Relaxed structures from a DFT study of Al on Hf's site in free-standing monolayer 1T-HfS2

They can include metastable forms and reference structures, such as a clean host or a free molecule. Learned potentials proposed many of the starting structures, and made any amorphous part.

A slab (AlHf35S72, net moment 1 μB), relaxed in rev-vdW-DF2:
108
Lattice="21.7761 0 0 -10.888 18.8586 0 0 0 19" pbc="T T F"
S 5.431 1.036 8.044
S 9.071 1.037 8.046
S 12.706 1.037 8.048
S 16.344 1.035 8.046
S 3.614 4.189 8.043
S 7.256 4.189 8.03
S 10.888 4.186 8.031
S 14.52 4.188 8.032
S 18.163 4.188 8.046
S 5.432 7.338 8.047
S 9.07 7.335 8.027
S 12.706 7.335 8.028
S 16.344 7.336 8.047
S 7.249 10.485 8.046
S 10.888 10.48 8.027
S 14.526 10.486 8.045
S 9.066 13.636 8.042
S 12.708 13.637 8.042
S 1.751 1.01 8.082
S 20.025 1.011 8.087
S -0.002 4.201 8.053
S -1.806 7.336 8.069
S 1.806 7.336 8.068
S -3.62 10.482 8.066
S 0 10.478 8.077
S 3.622 10.482 8.068
S -5.438 13.627 8.066
S -1.813 13.619 8.075
S 1.814 13.619 8.076
S 5.437 13.627 8.068
S -7.252 16.76 8.054
S -3.633 16.755 8.065
S 0 16.754 8.066
S 3.632 16.755 8.067
S 7.25 16.761 8.056
S 10.888 16.837 8.084
Al 0.002 0 9.5
Hf 3.565 0.001 9.502
Hf 7.234 0 9.499
Hf 10.888 0.001 9.501
Hf 14.541 0 9.503
Hf 18.21 0.001 9.505
Hf -1.783 3.089 9.501
Hf 1.783 3.089 9.498
Hf 5.424 3.132 9.473
Hf 9.067 3.139 9.48
Hf 12.709 3.139 9.481
Hf 16.353 3.131 9.474
Hf -3.617 6.266 9.504
Hf -0.001 6.263 9.529
Hf 3.618 6.266 9.501
Hf 7.252 6.283 9.476
Hf 10.888 6.287 9.472
Hf 14.525 6.283 9.478
Hf -5.444 9.43 9.5
Hf -1.815 9.422 9.526
Hf 1.815 9.421 9.524
Hf 5.444 9.43 9.504
Hf 9.072 9.438 9.475
Hf 12.703 9.438 9.476
Hf -7.271 12.594 9.5
Hf -3.637 12.576 9.523
Hf 0 12.573 9.528
Hf 3.637 12.576 9.525
Hf 7.271 12.594 9.501
Hf 10.888 12.597 9.468
Hf -5.465 15.728 9.529
Hf -1.822 15.721 9.522
Hf 1.821 15.72 9.523
Hf 5.464 15.728 9.53
Hf -9.106 15.771 9.501
Hf 9.105 15.771 9.5
S 0.002 2.022 10.916
S 3.635 2.101 10.947
S 7.255 2.104 10.935
S 10.888 2.104 10.937
S 14.521 2.104 10.937
S 5.451 5.232 10.935
S 9.074 5.241 10.926
S 12.701 5.241 10.926
S 16.325 5.232 10.937
S 7.268 8.377 10.935
S 10.888 8.381 10.924
S 14.509 8.378 10.934
S 9.083 11.523 10.933
S 12.693 11.523 10.933
S 10.888 14.657 10.946
S -9.137 17.847 10.918
S 9.14 17.848 10.917
S 18.14 2.101 10.951
S -1.818 5.224 10.96
S 1.82 5.221 10.957
S -3.639 8.375 10.957
S 0.001 8.378 10.973
S 3.637 8.373 10.957
S -5.455 11.522 10.955
S -1.818 11.524 10.973
S 1.818 11.523 10.973
S 5.456 11.522 10.957
S -7.275 14.671 10.957
S -3.632 14.67 10.97
S 0 14.672 10.972
S 3.632 14.67 10.972
S 7.275 14.672 10.958
S -5.455 17.823 10.957
S -1.819 17.822 10.955
S 1.817 17.822 10.956
S 5.455 17.822 10.96

A slab (AlHf35S72, charge -1), relaxed in rev-vdW-DF2:
108
Lattice="21.7761 0 0 -10.888 18.8586 0 0 0 19" pbc="T T F"
S 5.433 1.033 8.043
S 9.07 1.033 8.045
S 12.706 1.033 8.046
S 16.343 1.034 8.044
S 3.611 4.188 8.043
S 7.255 4.188 8.023
S 10.888 4.184 8.02
S 14.521 4.188 8.026
S 18.164 4.189 8.045
S 5.429 7.338 8.043
S 9.068 7.336 8.018
S 12.709 7.336 8.021
S 16.346 7.338 8.047
S 7.247 10.486 8.042
S 10.889 10.481 8.022
S 14.529 10.487 8.045
S 9.067 13.636 8.041
S 12.709 13.637 8.042
S 1.75 1.011 8.087
S 20.026 1.01 8.089
S 0 4.203 8.059
S -1.805 7.338 8.075
S 1.803 7.338 8.073
S -3.618 10.483 8.074
S -0.001 10.48 8.087
S 3.618 10.483 8.071
S -5.435 13.627 8.072
S -1.812 13.618 8.085
S 1.811 13.619 8.085
S 5.434 13.628 8.07
S -7.249 16.757 8.057
S -3.631 16.753 8.072
S 0 16.751 8.072
S 3.631 16.753 8.072
S 7.248 16.757 8.057
S 10.887 16.837 8.085
Hf 3.564 0 9.502
Hf 7.234 0 9.502
Hf 10.888 0 9.502
Hf 14.542 0 9.503
Hf 18.21 0.002 9.501
Hf -1.782 3.088 9.504
Hf 1.781 3.088 9.502
Hf 5.422 3.13 9.468
Hf 9.066 3.138 9.471
Hf 12.709 3.138 9.473
Hf 16.353 3.133 9.47
Hf -3.617 6.265 9.504
Hf 0 6.262 9.537
Hf 3.617 6.265 9.501
Hf 7.251 6.282 9.469
Hf 10.888 6.286 9.459
Hf 14.524 6.283 9.473
Hf -5.444 9.429 9.502
Hf -1.815 9.421 9.534
Hf 1.815 9.421 9.531
Hf 5.444 9.429 9.499
Hf 9.073 9.437 9.468
Hf 12.703 9.438 9.47
Hf -7.271 12.593 9.501
Hf -3.637 12.576 9.531
Hf 0 12.572 9.54
Hf 3.637 12.576 9.53
Hf 7.271 12.593 9.498
Hf 10.886 12.597 9.466
Hf -5.466 15.728 9.533
Hf -1.822 15.72 9.531
Hf 1.821 15.72 9.53
Hf 5.464 15.729 9.533
Hf 9.102 15.772 9.503
Hf 12.67 15.769 9.5
Al -10.887 18.856 9.505
S 0 2.022 10.918
S 3.64 2.101 10.946
S 7.257 2.107 10.931
S 10.887 2.108 10.931
S 14.519 2.107 10.932
S 18.136 2.1 10.947
S 5.454 5.232 10.929
S 9.076 5.241 10.915
S 12.698 5.241 10.917
S 16.322 5.231 10.933
S 7.27 8.375 10.927
S 10.887 8.378 10.914
S 14.506 8.376 10.931
S 9.083 11.52 10.928
S 12.692 11.52 10.929
S 10.888 14.654 10.944
S -9.138 17.847 10.917
S 9.136 17.847 10.917
S -1.821 5.223 10.962
S 1.822 5.223 10.961
S -3.641 8.372 10.96
S 0.001 8.378 10.98
S 3.641 8.372 10.957
S -5.458 11.521 10.958
S -1.819 11.523 10.982
S 1.82 11.522 10.98
S 5.458 11.52 10.955
S -7.276 14.671 10.959
S -3.633 14.67 10.977
S 0 14.674 10.98
S 3.633 14.67 10.977
S 7.276 14.669 10.958
S -5.456 17.824 10.96
S -1.818 17.825 10.958
S 1.817 17.825 10.958
S 5.454 17.824 10.96
